Relaxed structures: Pnma Ca2GeO4(101) on C2/c Y2GeO5(10-1)

1 cell of Ca2GeO4(101) on 1 of Y2GeO5(10-1), with [010] along [010]; the film is strained by +3.0% and +0.5% in the plane and −1.0% along its normal. The learned potential PET-MAD placed the film on the substrate, for up to three pairs of terminations. DFT then relaxed up to 6 Å on each side of the interface, with the rest of the substrate held and the rest of the film rigid, and the same atoms of each slab alone.

The interface (32 Ca, 32 Ge, 144 O and 32 Y atoms), relaxed in r2SCAN+rVV10:
240
Lattice="6.8037 0 0 0 12.8791 0 0 0 51.84" pbc="T T F"
O 0.496 9.282 6.546
O 2.932 2.846 6.573
O 1.792 0.033 6.718
O 1.625 6.472 6.722
Y 1.597 4.401 7.313
Y 1.815 10.84 7.309
Ge 0.846 7.834 7.442
Ge 2.561 1.393 7.454
O 6.31 4.007 7.605
O 3.904 10.444 7.606
O 3.957 0.903 8.431
Y 5.953 1.99 8.412
O 6.247 7.343 8.41
Y 4.247 8.424 8.415
O 1.402 2.131 8.628
O 1.993 8.574 8.627
O 3.882 6.21 9.012
O 6.325 12.652 9.01
Y 5.905 5.278 9.376
Y 4.305 11.715 9.38
O 1.364 4.984 9.505
O 2.041 11.423 9.504
O 6.061 3.072 10.247
O 4.143 9.51 10.248
Ge 2.774 5.736 10.274
Ge 0.631 12.177 10.271
Y 1.656 2.794 10.781
Y 1.745 9.236 10.781
O 3.406 4.281 11.001
O 6.797 10.722 10.995
O 1.04 0.608 11.313
O 2.367 7.05 11.313
O 5.775 5.589 11.671
O 4.434 12.028 11.672
O 3.413 1.901 12.017
O 6.792 8.34 12.017
Y 5.154 3.386 12.226
Y 5.051 9.826 12.226
O 0.671 3.065 12.711
O 2.731 9.505 12.711
Ge 4.049 0.446 12.759
Ge 6.157 6.886 12.759
Y 0.891 0.911 13.53
Y 2.511 7.351 13.53
O 5.436 1.171 13.59
O 4.769 7.611 13.59
O 0.49 6.391 13.992
O 2.912 12.831 13.992
O 2.912 5.19 14.1
O 0.49 11.629 14.1
O 5.436 3.97 14.501
O 4.769 10.41 14.501
Y 0.891 4.23 14.562
Y 2.511 10.67 14.562
Ge 4.049 4.696 15.333
Ge 6.157 11.135 15.333
O 0.671 2.077 15.381
O 2.731 8.516 15.381
Y 5.154 1.756 15.866
Y 5.051 8.195 15.866
O 3.413 3.241 16.075
O 6.792 9.681 16.075
O 4.457 6.013 16.384
O 5.749 12.452 16.384
O 1.055 4.54 16.81
O 2.347 10.98 16.81
O 3.39 0.872 17.119
O 0.011 7.312 17.119
Y 1.649 2.358 17.328
Y 1.752 8.797 17.328
O 6.133 2.037 17.813
O 4.072 8.476 17.813
Ge 0.647 5.857 17.861
Ge 2.755 12.297 17.861
Y 4.293 6.323 18.632
Y 5.913 12.762 18.632
O 1.368 0.143 18.692
O 2.034 6.583 18.692
O 6.314 5.363 19.094
O 3.892 11.803 19.094
O 3.892 4.162 19.202
O 6.314 10.601 19.202
O 1.368 2.942 19.603
O 2.034 9.382 19.603
Y 5.913 3.202 19.664
Y 4.293 9.641 19.664
Ge 2.755 3.667 20.435
Ge 0.647 10.107 20.435
O 6.133 1.048 20.483
O 4.072 7.488 20.483
Y 1.649 0.727 20.968
Y 1.752 7.167 20.968
O 6.792 8.646 21.131
O 3.406 2.224 21.18
O 2.37 4.988 21.471
O 1.059 11.432 21.462
O 4.404 10.001 21.89
O 5.799 3.529 22.006
O 0.009 6.262 22.25
O 3.368 12.735 22.321
Y 5.174 1.339 22.45
Y 5.059 7.751 22.398
O 0.712 1.037 22.921
O 2.714 7.412 22.925
Ge 4.034 11.261 23.017
Ge 6.214 4.845 23.087
Y 2.649 5.257 23.672
Y 0.921 11.688 23.675
O 5.467 12.023 23.75
O 4.834 5.572 23.914
O 0.526 9.44 24.089
O 0.616 4.336 24.28
O 2.903 10.816 24.294
O 3.052 3.054 24.364
O 4.613 8.658 24.387
O 5.581 1.862 24.747
Y 1.031 2.14 24.766
Y 2.47 8.578 24.807
Ge 6.069 9.018 25.236
O 0.773 0.031 25.516
O 2.731 6.435 25.529
Ge 4.188 2.564 25.592
O 6.461 7.419 25.875
Y 5.454 12.607 26.004
O 5.934 10.464 26.205
O 3.665 1.037 26.346
Y 4.651 6.202 26.49
O 4.769 3.894 26.554
Ca 1.136 6.195 26.982
O 1.653 2.584 27.227
O 1.627 8.655 27.255
Ca 1.801 0.145 27.424
O 4.44 8.324 27.444
O 6.257 0.841 27.927
Ca 6.313 9.6 28.21
Ca 6.053 3.203 28.296
O 6.12 5.66 28.35
Ge 2.942 8.174 28.319
O 2.86 6.383 28.425
Ge 2.393 2.58 28.838
O 4.731 11.494 28.86
O 0.737 11.507 28.974
Ge 6.098 12.53 29.225
O 3.942 3.26 29.359
O 2.461 0.992 29.709
O 1.116 3.449 29.713
Ge 6.126 6.426 29.926
O 6.144 8.206 29.947
O 2.785 8.914 29.918
Ca 2.773 11.329 30.104
Ca 2.72 5.121 30.333
O 6.042 0.478 30.786
O 0.729 6.124 30.962
O 4.742 6.064 30.968
Ca 0.994 1.957 31.446
Ca 4.38 2.007 31.37
Ca 1.038 8.42 31.464
Ca 4.439 8.424 31.482
O 1.321 10.795 32.019
O 4.122 10.788 32.033
O 2.735 3.439 32.146
O 6.114 3.072 32.593
Ca 6.115 11.859 32.746
Ca 6.114 5.42 32.798
O 6.114 7.923 33.002
Ge 2.712 10.39 33.035
O 2.711 8.604 33.051
O 0.716 0.886 33.574
O 4.706 0.886 33.575
Ge 2.711 4.268 33.677
Ge 6.113 1.9 33.948
O 1.306 5.285 34.049
O 4.118 5.282 34.051
Ge 6.113 8.657 34.589
O 6.114 10.444 34.573
O 2.711 11.123 34.622
Ca 2.711 0.75 34.826
Ca 2.711 7.19 34.878
O 2.71 3.098 35.033
O 6.114 2.672 35.518
O 0.721 8.293 35.606
O 4.701 8.295 35.606
Ca 1.01 4.216 36.166
Ca 4.413 4.215 36.166
Ca 1.011 10.654 36.167
Ca 4.413 10.657 36.166
O 1.301 0.135 36.728
O 4.125 0.131 36.728
O 2.712 5.753 36.818
O 6.114 5.332 37.302
Ca 6.115 1.24 37.455
Ca 6.114 7.68 37.508
O 6.114 10.182 37.712
Ge 2.712 12.649 37.744
O 2.711 10.863 37.76
O 0.716 3.146 38.284
O 4.706 3.146 38.284
Ge 2.711 6.527 38.386
Ge 6.113 4.16 38.657
O 1.306 7.545 38.758
O 4.118 7.542 38.761
O 2.711 0.504 39.332
Ge 6.113 10.917 39.299
O 6.114 12.703 39.282
Ca 2.711 3.01 39.535
Ca 2.711 9.45 39.587
O 2.71 5.357 39.743
O 6.112 4.923 40.223
O 0.724 10.532 40.295
O 4.706 10.547 40.317
Ca 4.436 6.443 40.844
Ca 0.982 6.455 40.834
Ca 1.018 0.008 40.89
Ca 4.464 0.074 40.9
O 1.244 2.385 41.417
O 4.08 2.453 41.368
O 2.711 7.855 41.591
O 6.108 7.556 42.032
Ca 6.147 9.921 42.203
Ca 6.072 3.394 42.263
Ge 2.678 2.111 42.395
O 6.157 12.352 42.446
O 2.77 0.329 42.491
O 0.711 5.334 42.931
O 4.741 5.302 42.938
Ge 2.674 8.648 43.158
O 1.362 9.771 43.343
Ge 6.125 6.351 43.356
O 4.114 9.694 43.489
O 2.738 2.957 43.929
Ca 2.713 5.286 43.898
O 5.785 1.858 44.031
Ca 2.65 11.582 44.021
Ge 6.197 0.111 44.121
O 2.9 7.476 44.479
O 6.077 6.996 44.945
O 0.897 12.649 44.903
O 4.681 12.424 44.959
Ca 3.956 1.598 45.167
Ca 4.685 8.532 45.281

The strained slab of Pnma Ca2GeO4(101) alone (32 Ca, 16 Ge and 64 O atoms), relaxed in r2SCAN+rVV10:
112
Lattice="6.8037 0 0 0 12.8791 0 0 0 32" pbc="T T F"
Ca 1.282 12.808 6.904
Ca 0.628 6.767 6.987
O 2.656 1.49 7.206
O 4.25 8.727 7.238
O 1.251 8.843 7.213
O 6.294 0.969 7.694
O 2.435 6.57 8.143
Ge 2.781 8.332 8.055
Ca 6.028 9.724 8.12
O 6.156 5.495 8.235
Ca 6.103 3.164 8.276
O 0.704 11.626 8.673
Ge 2.713 2.103 8.81
O 4.753 11.544 8.822
Ge 6.064 12.667 9.01
O 1.33 3.148 9.233
O 4.104 3.119 9.235
O 6.14 8.129 9.686
O 2.737 8.963 9.728
Ge 6.072 6.346 9.764
Ca 2.665 5.051 9.92
Ca 2.742 11.396 9.959
O 2.696 0.885 10.119
O 6.104 0.586 10.575
O 4.643 6.05 10.748
O 0.672 6.007 10.792
Ca 1.022 1.993 11.319
Ca 4.375 1.988 11.329
Ca 1.038 8.386 11.266
Ca 4.398 8.422 11.281
O 1.294 10.78 11.849
O 2.7 3.512 11.944
O 4.117 10.785 11.871
O 6.102 3.085 12.423
Ca 6.102 5.433 12.628
Ca 6.103 11.872 12.576
O 6.102 7.936 12.832
O 2.699 8.617 12.881
Ge 2.7 10.403 12.865
O 0.704 0.899 13.404
O 4.694 0.899 13.404
Ge 2.699 4.28 13.507
Ge 6.101 1.913 13.778
O 1.294 5.298 13.879
O 4.106 5.295 13.882
Ge 6.101 8.67 14.419
O 6.102 10.456 14.403
O 2.699 11.136 14.452
Ca 2.699 0.763 14.656
Ca 2.699 7.203 14.708
O 2.698 3.111 14.863
O 6.102 2.685 15.348
O 0.709 8.306 15.436
O 4.689 8.307 15.436
Ca 0.998 4.229 15.996
Ca 4.401 4.228 15.996
Ca 0.999 10.666 15.997
Ca 4.401 10.67 15.996
O 1.29 0.148 16.558
O 4.113 0.144 16.558
O 2.7 5.766 16.647
O 6.102 5.344 17.132
Ca 6.103 1.252 17.285
Ca 6.102 7.693 17.338
O 6.102 10.195 17.542
O 2.699 10.876 17.59
Ge 2.7 12.662 17.574
O 0.704 3.158 18.114
O 4.694 3.159 18.114
Ge 2.699 6.54 18.216
Ge 6.101 4.172 18.487
O 1.294 7.558 18.588
O 4.106 7.554 18.591
Ge 6.101 10.929 19.129
O 6.102 12.716 19.112
O 2.699 0.516 19.162
Ca 2.699 3.023 19.365
Ca 2.699 9.462 19.417
O 2.698 5.37 19.573
O 6.101 4.936 20.053
O 0.712 10.545 20.125
O 4.694 10.56 20.147
Ca 1.006 0.021 20.72
Ca 4.452 0.087 20.73
Ca 0.97 6.467 20.664
Ca 4.424 6.456 20.674
O 1.232 2.397 21.247
O 4.068 2.466 21.198
O 2.7 7.868 21.421
O 6.096 7.569 21.861
Ca 6.135 9.934 22.033
Ca 6.06 3.406 22.093
Ge 2.666 2.124 22.225
O 2.758 0.342 22.321
O 6.146 12.365 22.276
O 0.699 5.347 22.761
O 4.729 5.315 22.768
Ge 2.662 8.661 22.988
Ge 6.113 6.363 23.186
O 1.35 9.784 23.173
O 4.102 9.707 23.319
Ca 2.701 5.299 23.728
O 2.726 2.97 23.759
O 5.773 1.871 23.861
Ca 2.638 11.595 23.851
Ge 6.185 0.124 23.951
O 2.888 7.489 24.309
O 0.885 12.662 24.733
O 6.065 7.008 24.775
O 4.669 12.437 24.789
Ca 3.944 1.61 24.997
Ca 4.673 8.544 25.111
